Relaxed structures: P21/m TaSe3(10-1) on P63/mmc MnBi(10-11)

2 cells of TaSe3(10-1) on 3 of MnBi(10-11), with [010] along [2-1-1-3]; the film is strained by +4.8% and +0.6% in the plane and −1.8% along its normal. The learned potential PET-MAD placed the film on the substrate, for up to three pairs of terminations. DFT then relaxed up to 6 Å on each side of the interface, with the rest of the substrate held and the rest of the film rigid, and the same atoms of each slab alone.

The strained slab of P21/m TaSe3(10-1) alone (48 Se and 16 Ta atoms), relaxed in r2SCAN+rVV10:
64
Lattice="2.14 7.0506 0 -10.7 7.0506 0 0 0 28" pbc="T T F"
Se -8.435 5.736 6.622
Se -7.365 9.261 6.622
Se -5.992 5.005 7.03
Se -4.922 8.531 7.03
Se -3.506 4.27 7.732
Se -2.436 7.795 7.732
Ta -6.955 7.218 8.217
Ta -5.885 10.743 8.217
Se -0.937 3.495 8.742
Se 0.133 7.02 8.742
Se -9.563 7.995 8.652
Se -8.493 11.521 8.652
Ta -3.206 2.257 9.452
Ta -2.136 5.782 9.452
Se -4.841 6.594 9.848
Se -3.771 10.119 9.848
Se -7.938 5.586 10.122
Se -6.868 9.112 10.122
Ta -9.58 9.919 10.541
Ta -8.51 13.444 10.541
Se -1.154 1.635 11.265
Se -3.234 4.191 11.324
Se -0.084 5.16 11.265
Se -2.164 7.717 11.324
Ta -5.818 4.967 11.742
Ta -4.748 8.492 11.742
Se -9.268 7.889 12.249
Se -8.198 11.414 12.249
Se -6.75 7.143 12.949
Se -5.68 10.668 12.949
Se -4.375 6.495 13.384
Se -3.305 10.02 13.384
Se -1.981 3.747 14.622
Se -0.911 7.273 14.622
Se 0.386 3.102 15.055
Se 1.456 6.627 15.055
Se -8.856 5.869 15.755
Se -7.786 9.395 15.755
Ta -1.611 1.753 16.269
Ta -0.541 5.278 16.269
Se -6.269 5.079 16.734
Se -3.12 6.047 16.703
Se -5.199 8.604 16.734
Se -2.05 9.573 16.703
Ta -7.473 7.371 17.449
Ta -6.403 10.896 17.449
Se -10.18 8.179 17.863
Se -9.11 11.704 17.863
Se -1.511 3.646 18.158
Se -0.441 7.172 18.158
Ta -4.223 4.464 18.565
Ta -3.153 7.989 18.565
Se -8.566 5.773 19.328
Se -5.43 6.751 19.255
Se -7.496 9.298 19.328
Se -4.36 10.277 19.255
Ta 0.611 3.023 19.749
Ta 1.681 6.549 19.749
Se -2.853 5.971 20.262
Se -1.783 9.496 20.262
Se -1.39 1.7 20.971
Se -0.32 5.225 20.971
Se -9.721 8.039 21.404
Se -8.651 11.564 21.404
